Relaxed structures: amorphous Al61Mg23Sr16 oxynitride with 47% N

A learned potential made each cell by melting and quenching, and DFT then relaxed it at 0 K.

A cell of the glass, with its volume free (Al30Mg11N24O28Sr8), relaxed in r2SCAN+rVV10:
101
Lattice="10.829 0 0 0 10.829 0 0 0 10.829" pbc="T T T"
N 7.937 7.52 0.037
Sr 3.202 3.69 0.118
Mg 9.09 4.881 0.086
Sr 5.321 6.394 0.199
Sr 5.588 0.836 0.29
O 5.433 9.058 0.54
N 2.563 7.675 0.663
Al 0.874 6.801 0.89
Al 0.181 2.9 0.973
N 6.105 3.167 1.025
N 10.713 8.41 1.018
N 7.92 10.488 0.982
Al 2.125 0.763 1.065
Al 1.452 9.236 1.076
O 3.576 1.618 1.277
O 1.346 4.028 1.556
O 8.246 5.014 1.87
Al 7.913 6.742 1.96
Mg 9.273 9.207 2.066
O 4.013 5.596 2.177
Al 7.206 3.625 2.421
Al 2.983 7.072 2.354
O 10.537 2.071 2.464
Al 5.534 8.883 2.482
N 1.404 10.596 2.481
N 6.3 7.166 2.586
Al 7.71 0.39 2.718
N 1.29 6.428 2.745
O 9.103 7.398 3.125
Sr 4.343 2.431 3.249
Al 1.44 4.599 3.22
N 3.896 8.397 3.286
N 6.076 10.514 3.289
Al 5.325 5.838 3.372
Al 10.792 0.572 3.466
N 7.977 2.319 3.62
O 6.067 4.272 3.735
Al 10.556 6.478 3.654
N 9.186 10.455 3.659
Al 9.826 2.935 3.948
Mg 2.731 9.941 3.905
N 10.51 4.657 4.145
N 2.557 3.892 4.51
O 3.765 0.507 4.837
Mg 9.314 8.924 4.935
O 4.626 6.163 5.049
Al 4.156 7.916 5.045
Al 5.425 10.669 5.02
N 10.659 1.598 5.13
Mg 8.383 0.902 5.228
O 10.624 7.379 5.198
Mg 6.601 3.11 5.342
Al 3.696 4.715 5.672
Mg 0.955 4.684 5.883
N 2.614 8.36 5.914
O 6.416 1.001 6.02
Sr 8.625 6.081 5.974
N 5.174 9.147 6.128
Sr 2.39 1.86 6.219
Al 0.865 8.253 6.257
O 8.058 8.704 6.432
O 10.756 9.746 6.368
O 4.798 3.523 6.536
O 7.571 4.147 6.578
Al 10.51 0.657 6.759
O 2.615 5.181 6.949
Al 3.593 9.36 7.16
N 8.771 0.641 7.344
Al 6.462 8.578 7.324
O 10.59 4.911 7.35
Mg 2.823 6.879 7.679
Al 6.974 0.72 7.82
Mg 6.271 4.933 7.792
O 2.538 10.581 7.816
O 0.988 7.499 7.903
Al 8.818 9.6 7.866
O 6.429 6.911 7.987
O 0.575 1.369 8.114
Al 4.728 2.861 8.243
Sr 9.159 3.213 8.172
O 9.118 6.963 8.218
Al 10.691 6.217 8.495
O 3.819 8.262 8.566
N 6.966 9.778 8.72
O 3.231 2.185 8.791
N 6.292 2.075 8.869
Mg 1.109 9.286 8.883
Al 2.001 0.96 9.152
Al 7.75 6.591 9.191
N 9.973 9.356 9.222
O 4.927 4.351 9.26
N 7.571 4.852 9.545
Al 6.474 3.536 10.118
Sr 9.664 0.647 10.31
N 10.673 6.153 10.325
Al 9.782 7.944 10.352
Mg 3.679 8.94 10.361
N 2.148 10.336 10.485
Al 7.164 9.258 10.628
O 9.68 3.087 10.728
O 1.218 1.859 10.803

A cell of the glass, with its volume free (Al30Mg11N24O27Sr7), relaxed in r2SCAN+rVV10:
99
Lattice="10.8014 0 0 0 10.8014 0 0 0 10.8014" pbc="T T T"
Mg 6.479 10.345 0.02
N 4.291 3.9 0.068
O 5.697 8.58 0.166
N 0.637 6.89 0.339
Al 2.881 2.806 0.632
N 10.213 1.107 0.804
O 3.159 9.988 0.77
Al 5.381 2.389 0.858
N 1.275 3.582 0.873
N 3.703 6.873 1.008
Mg 9.403 7.088 0.981
O 6.283 5.732 1.22
Al 4.253 8.59 1.206
O 9.067 5.075 1.268
Al 4.532 5.291 1.308
O 7.898 10.435 1.423
Mg 0.204 5.062 1.512
Al 1.994 7.086 1.601
N 6.956 2.901 1.707
N 3.845 1.796 1.868
Mg 8.539 1.51 2.085
Al 7.505 4.651 2.087
Al 3.5 0.05 2.35
O 4.811 9.577 2.643
Sr 0.039 9.812 2.729
O 1.574 5.794 2.842
O 2.136 8.389 2.839
O 9.633 7.463 2.909
O 4.386 4.713 2.987
Mg 6.798 9.91 3.004
Sr 0.914 2.337 3.075
O 2.239 0.282 3.588
O 9.663 1.076 3.743
N 7.509 5.369 3.771
Sr 5.028 2.487 3.923
Al 2.924 5.218 3.886
Al 8.306 6.969 4.01
Mg 0.048 6.395 4.075
O 10.373 4.472 4.247
Mg 5.638 5.788 4.297
O 7.391 8.452 4.278
O 6.191 0.361 4.379
Al 2.637 7.959 4.504
N 3.786 6.568 4.849
N 2.344 3.864 4.945
Mg 8.536 4.025 4.957
O 1.102 7.426 5.224
Al 2.214 0.091 5.362
Al 9.963 0.824 5.505
O 7.013 2.8 5.477
Al 0.622 3.931 5.544
Sr 5.409 9.074 5.514
O 9.287 6.968 5.606
Al 7.005 1.065 5.76
N 0.451 10.328 5.817
Mg 8.608 8.87 5.919
N 2.962 9.254 5.88
N 10.675 2.382 6.232
N 8.472 0.102 6.286
N 3.198 1.446 6.26
O 5.876 5.69 6.339
Al 1.088 8.708 6.386
Al 3.05 3.217 6.483
Al 4.119 6.006 6.615
Mg 6.727 4.024 6.955
O 0.396 4.92 7.052
Al 9.693 5.987 7.065
N 6.002 0.611 7.334
N 8.62 4.519 7.283
Al 4.201 0.541 7.425
Al 10.067 3.418 7.578
O 4.37 7.503 7.579
N 3.683 4.468 7.687
N 7.553 8.559 7.728
Mg 6.273 7.003 7.799
Al 3.146 8.745 7.821
Al 7.611 10.417 7.844
N 1.417 8.256 8.148
Sr 0.736 0.259 8.387
O 9.889 6.874 8.588
N 3.37 10.334 8.624
O 6.24 3.25 8.721
Al 6.353 1.492 9.004
Al 8.673 8.12 9.108
O 10.542 3.07 9.233
Al 4.883 4.354 9.174
Sr 1.63 5.147 9.325
O 5.876 5.866 9.346
N 7.841 0.465 9.459
Al 0.356 7.943 9.605
Sr 8.206 4.435 9.888
N 9.892 9.251 9.944
Al 3.507 0.328 10.231
O 2.155 1.579 10.206
N 5.202 1.07 10.351
O 7.972 7.17 10.428
Al 0.418 2.302 10.716
Al 6.264 6.937 10.735
Al 9.115 10.736 10.725

A cell of the glass, with its volume free (Al28Mg12N24O26Sr8), relaxed in r2SCAN+rVV10:
98
Lattice="10.7557 0 0 0 10.7557 0 0 0 10.7557" pbc="T T T"
Al 4.306 5.515 0.023
N 0.581 10.391 0.029
Al 10.532 4.122 0.168
Al 9.726 7.002 0.174
O 9.827 2.407 0.311
Al 2.019 0.848 0.359
Mg 7.318 4.848 0.572
N 3.622 10.476 0.561
Sr 6.414 0.508 0.717
Al 3.292 8.546 0.67
N 4.537 7.181 0.791
N 9.348 5.33 0.92
Al 2.618 3.265 0.959
N 4.186 4.178 1.216
O 1.207 4.356 1.27
Al 0.317 8.951 1.347
O 7.055 3.265 1.64
N 9.336 8.076 1.706
O 2.002 8.273 1.818
N 2.302 1.711 1.984
O 7.005 6.239 2.011
Mg 8.821 2.422 2.056
N 6.397 9.176 2.144
Al 5.774 7.459 2.171
Al 3.746 0.624 2.281
Al 5.376 3.329 2.373
Al 8.738 6.345 2.377
N 5.246 1.507 2.623
Al 8.192 9.407 2.585
N 8.271 0.532 2.689
O 0.143 9.686 2.996
Mg 0.181 4.617 3.087
Sr 3.222 5.869 3.112
O 10.444 2.654 3.244
Al 1.462 2.349 3.423
O 3.602 10.077 3.508
Al 6.744 1.129 3.617
Mg 1.918 9.099 3.56
Al 5.296 9.476 3.656
Mg 10.103 0.572 3.782
O 4.996 7.671 3.826
O 4.888 4.241 3.885
N 9.75 6.089 3.881
Al 10.232 8.001 3.967
O 1.912 3.937 4.118
O 8.624 8.792 4.274
O 1.418 1.203 4.738
N 6.902 2.516 4.88
N 1.055 8.035 4.989
N 6.103 10.523 4.957
Al 6.068 4.162 5.169
O 7.257 5.407 5.262
Al 8.99 5.437 5.482
Mg 8.071 10.205 5.543
N 9.471 0.898 5.693
Mg 0.17 2.342 5.744
Mg 3.205 3.502 5.667
Sr 6.762 7.636 5.784
Sr 2.968 10.663 5.899
Al 5.859 1.355 5.966
Al 8.32 2.283 6.043
O 4.203 1.87 6.189
N 9.496 3.802 6.354
Al 0.374 7.331 6.514
O 5.029 4.41 6.657
N 9.337 6.721 6.807
O 1.274 5.851 6.98
O 1.559 3.184 7.103
Al 0.205 4.471 7.335
Mg 10.041 10.567 7.288
N 6.982 1.586 7.446
N 8.087 9.462 7.482
O 5.498 7.102 7.719
Sr 3.133 7.151 7.664
N 0.278 8.768 7.845
Al 9.235 8.167 7.963
Al 5.466 5.372 8.148
O 2.957 0.329 8.279
Al 7.237 0.022 8.394
Mg 1.536 1.694 8.432
Sr 4.597 2.554 8.545
O 10.462 1.182 8.573
Mg 8.745 5.649 8.554
Sr 8.456 2.86 8.976
Mg 1.983 4.324 9.135
N 10.592 4.544 9.133
N 3.801 5.201 9.074
O 5.62 10.294 9.167
N 6.871 4.938 9.287
O 8.771 7.384 9.503
Al 1.015 9.004 9.489
Al 3.868 10.243 9.48
O 2.859 8.689 9.594
Sr 6.455 7.944 9.76
O 8.245 0.422 9.877
N 2.312 2.442 10.093
Al 9.974 0.787 10.233
O 0.5 7.745 10.606

A cell of the glass, with its volume free (Al31Mg11N25O28Sr8), relaxed in r2SCAN+rVV10:
103
Lattice="10.938 0 0 0 10.938 0 0 0 10.938" pbc="T T T"
O 8.552 10.573 0.195
O 4.285 2.929 0.347
Mg 8.856 3.964 0.296
Mg 4.048 7.916 0.289
N 10.693 6.372 0.448
Al 2.502 3.01 0.478
Al 8.939 6.877 0.548
N 0.533 9.693 0.705
Al 0.815 7.844 0.902
O 7.02 3.632 0.978
Sr 10.861 1.79 1.332
Al 9.76 9.981 1.297
Sr 6.6 9.745 1.425
O 9.164 8.357 1.542
Mg 4.576 1.204 1.562
Al 5.911 6.242 1.781
Sr 2.949 5.783 1.93
O 1.999 3.427 2.135
O 9.719 3.694 2.112
N 7.831 6.257 2.092
N 4.929 7.756 2.195
Mg 1.976 9.977 2.186
O 1.637 7.864 2.502
O 9.764 0.115 2.697
Al 6.384 3.35 2.675
N 2.988 0.641 2.896
N 6.075 1.607 2.878
N 5.204 4.799 2.929
Al 8.798 4.901 2.934
Al 9.118 7.4 3.113
Al 2.272 2.225 3.426
Mg 0.413 4.319 3.661
N 10.005 5.913 3.817
O 5.954 9.887 3.829
O 7.633 3.993 3.926
Al 4.953 8.375 3.937
O 1.083 9.943 4.027
O 0.604 2.371 4.091
Sr 8.987 1.929 4.17
N 9.164 8.738 4.243
Al 10.257 10.199 4.185
Al 1.655 8.256 4.259
Al 5.823 0.668 4.398
Al 4.093 4.464 4.417
Mg 6.541 5.588 4.405
O 2.826 5.742 4.37
O 3.33 8.954 4.531
Al 2.901 10.776 4.613
O 3.116 3.056 4.74
Mg 7.366 9.244 4.933
N 6.037 7.43 5.27
O 4.442 0.462 5.471
O 7.142 1.022 5.557
Al 10.378 6.211 5.591
N 9.828 0.022 5.78
O 5.243 4.727 5.773
N 0.864 7.542 5.751
Mg 1.446 2.735 5.922
Al 1.975 6.043 5.907
N 0.629 4.728 5.96
O 2.101 0.588 6.088
Mg 9.732 8.678 6.189
Al 5.109 6.359 6.528
Al 8.213 0.168 6.747
N 9.028 6.748 6.77
Al 7.314 7.595 6.821
Mg 0.338 0.451 7.007
O 3.391 6.417 6.983
N 7.826 9.32 6.977
Al 3.666 0.601 7.075
Sr 6.903 3.158 7.154
Al 0.036 4.37 7.703
N 0.438 2.504 7.903
N 6.357 6.369 7.906
Sr 2.255 8.484 7.993
O 4.119 10.105 8.016
N 8.347 1.179 8.239
N 3.486 1.987 8.296
N 9.182 4.214 8.325
Al 8.483 5.894 8.34
O 0.992 5.637 8.536
Sr 3.54 4.635 8.638
Al 9.602 2.42 8.723
N 1.047 10.63 8.721
Al 1.708 1.569 8.908
Sr 9.269 9.466 9.169
O 5.785 3.345 9.297
Al 4.721 1.932 9.684
Al 6.303 6.937 9.689
Al 4.729 10.067 9.672
N 8.151 6.902 9.885
O 5.552 8.531 10.053
Mg 7.661 1.125 10.201
Al 1.066 5.827 10.258
Al 1.654 10.548 10.439
N 5.564 0.543 10.517
O 9.383 2.321 10.485
O 2.142 4.5 10.64
O 2.177 7.214 10.745
O 3.249 9.729 10.713
N 1.87 1.466 10.757
Al 5.678 4.106 10.897
N 5.307 5.888 10.925

A cell of the glass, with its volume free (Al30Mg11N24O28Sr8), relaxed in r2SCAN+rVV10:
101
Lattice="10.8111 0 0 0 10.8111 0 0 0 10.8111" pbc="T T T"
Al 9.89 6.456 0.204
Al 6.974 1.117 0.414
O 8.7 0.86 0.497
O 6.186 2.662 0.77
N 6.064 10.385 0.785
O 9.954 4.792 0.921
Al 1.534 1.158 1.031
N 3.223 0.449 1.072
O 0.3 7.355 1.184
Mg 7.355 8.893 1.448
Al 0.79 4.444 1.5
O 1.377 2.788 1.741
N 0.416 10.782 1.813
N 3.094 7.055 1.905
Al 4.715 10.788 2.019
Al 9.479 0.495 2.068
O 5.311 4.985 2.109
Sr 7.785 4.07 2.197
O 6.235 7.528 2.445
Mg 10.59 8.902 2.398
Al 1.376 6.774 2.556
N 8.76 9.71 2.61
O 9.484 2.128 2.72
Al 4.721 6.517 2.67
O 8.719 6.441 2.872
Mg 2.068 10.478 3.043
N 0.783 5.162 3.22
O 3.892 9.655 3.175
O 5.306 0.969 3.429
Al 3.126 8.133 3.413
Mg 0.521 2.433 3.531
Sr 4.364 3.282 3.453
N 1.302 8.284 3.731
Al 7.358 7.077 3.79
Al 9.924 5.677 3.948
O 1.875 1.091 4.303
O 6.791 3.077 4.368
Al 8.631 9.88 4.401
Mg 8.884 2.259 4.54
O 9.033 4.28 4.479
N 4.193 7.084 4.457
O 7.813 0.574 4.811
Al 6.304 1.45 4.801
O 7.603 8.507 4.917
Sr 5.358 9.484 5.105
N 6.86 5.947 5.197
O 9.959 6.848 5.295
Al 0.285 8.242 5.33
N 10.227 9.943 5.358
Al 0.689 0.656 5.548
N 10.664 2.295 5.523
Al 7.553 4.297 5.473
Al 5.097 6.04 5.721
O 4.279 4.405 5.769
Sr 1.729 4.181 6.126
Mg 3.064 7.641 6.175
Mg 8.215 7.186 6.318
N 5.708 1.337 6.53
O 3.353 9.632 6.482
N 1.212 7.938 6.876
Al 9.786 2.61 7.088
N 8.053 3.382 7.055
Mg 4.696 3.144 7.24
Al 9.915 10.294 7.183
Mg 4.036 0.487 7.349
N 4.645 6.99 7.277
N 0.904 0.187 7.369
O 8.985 0.971 7.631
Al 7.255 1.629 7.576
O 3.011 2.176 7.731
Al 1.961 9.468 7.66
O 7.7 6.614 8.11
O 2.422 5.236 8.215
N 9.494 8.855 8.23
Al 1.387 1.724 8.325
N 0.248 3.297 8.298
Al 0.239 7.722 8.429
Mg 8.619 4.982 8.455
Al 4.101 5.697 8.521
Al 4.752 8.259 8.639
Al 8.08 8.031 9.029
N 4.12 10.05 9.046
N 5.081 4.206 9.054
Al 0.969 4.875 9.131
O 6.463 8.855 9.101
N 10.465 6.163 9.246
N 6.604 1.333 9.333
N 1.631 8.846 9.492
Al 5.764 10.433 9.738
Al 6.402 3.19 9.815
O 4.205 6.997 9.836
N 1.419 1.117 10.033
O 7.844 4.179 10.078
Sr 10.379 10.123 10.232
Al 2.691 10.391 10.198
Sr 9.816 2.754 10.444
Sr 3.434 2.975 10.498
O 1.7 4.804 10.802
Sr 6.237 6.07 10.773
Mg 2.441 7.286 10.765
O 8.406 7.581 10.788

A cell of the glass, with its volume free (Al31Mg11N25O28Sr8), relaxed in r2SCAN+rVV10:
103
Lattice="10.882 0 0 0 10.882 0 0 0 10.882" pbc="T T T"
O 0.158 1.362 0.025
O 5.11 3.775 0.212
Al 3.132 8.99 0.188
O 7.603 5.207 0.262
Al 3.433 0.655 0.363
O 0.173 7.136 0.524
Al 6.245 0.023 0.732
O 10.161 4.005 0.705
Sr 1.765 3.283 0.822
O 9.929 9.931 0.752
Al 9.556 8.208 0.889
Mg 4.194 5.608 0.97
O 2.934 7.243 0.974
Al 0.451 0.001 1.068
N 2.151 10.248 1.119
O 6.381 1.579 1.705
Al 4.984 2.879 1.768
Al 7.1 5.299 1.9
O 5.848 6.588 1.877
N 3.652 1.582 1.956
O 6.636 9.879 2.132
Mg 1.234 7.009 2.205
Al 10.085 4.264 2.419
O 3.527 4.411 2.364
O 6.291 3.93 2.646
N 8.901 8.035 2.591
Mg 6.888 8.093 2.608
Al 2.476 0.345 2.735
O 0.761 5.107 2.704
O 8.708 5.313 2.695
O 0.612 0.695 2.774
Mg 7.596 2.528 3.022
N 9.617 2.806 3.408
Sr 9.15 10.293 3.447
Al 2.201 4.548 3.566
O 1.331 8.165 3.673
Sr 5.536 0.372 3.802
Al 8.824 6.714 3.78
Al 0.278 1.987 3.966
Sr 5.066 5.165 4.333
N 1.797 2.968 4.351
N 3.014 0.095 4.458
O 2.757 5.8 4.643
O 7.243 6.43 4.563
Sr 3.354 8.49 4.751
O 4.771 2.589 4.869
Al 3.193 1.87 4.959
N 7.473 1.86 5.056
O 9.953 6.82 5.071
Al 0.335 8.043 5.071
Al 9.089 2.809 5.26
O 10.697 9.681 5.417
N 7.252 9.707 5.744
N 10.664 1.843 5.795
Al 6.062 2.755 6.11
Al 7.596 5.52 6.115
Al 1.255 2.994 6.225
Mg 1.525 10.822 6.157
N 8.992 4.315 6.319
Al 7.299 0.557 6.427
Al 2.42 5.995 6.378
N 6.077 4.527 6.515
O 1.18 7.301 6.474
Mg 10.552 5.739 6.579
O 2.602 1.873 6.662
Mg 9.242 9.647 6.679
Al 6.571 8.507 6.901
O 2.775 9.379 6.914
N 1.425 4.607 7.038
N 4.023 6.643 7
Al 10.281 1.256 7.536
N 6.019 1.475 7.467
N 7.321 6.913 7.451
Al 5.604 5.907 7.604
N 8.631 0.483 7.764
Al 3.598 8.163 7.935
N 0.664 0.079 8.137
O 9.872 8.517 8.062
Mg 0.979 8.927 8.092
O 5.288 8.854 8.055
Sr 4.015 0.23 8.193
Al 9.078 3.923 8.158
N 10.688 2.815 8.627
Al 8.886 7.175 8.631
Sr 3.688 3.704 8.672
N 9.889 5.561 8.7
Al 7.322 1.404 8.816
Al 0.673 4.569 8.768
N 7.822 3.124 9.325
O 5.534 5.496 9.306
Al 1.107 1.355 9.352
N 2.492 8.23 9.448
Mg 9.011 9.928 9.65
N 2.807 1.707 9.878
N 1.945 5.06 9.989
Al 6.565 4.256 10.121
O 7.378 0.261 10.231
Sr 6.112 7.847 10.279
N 8.512 7.867 10.304
Al 1.766 6.802 10.415
Mg 9.553 2.576 10.468
Mg 9.521 5.695 10.768
N 4.665 10.138 10.879
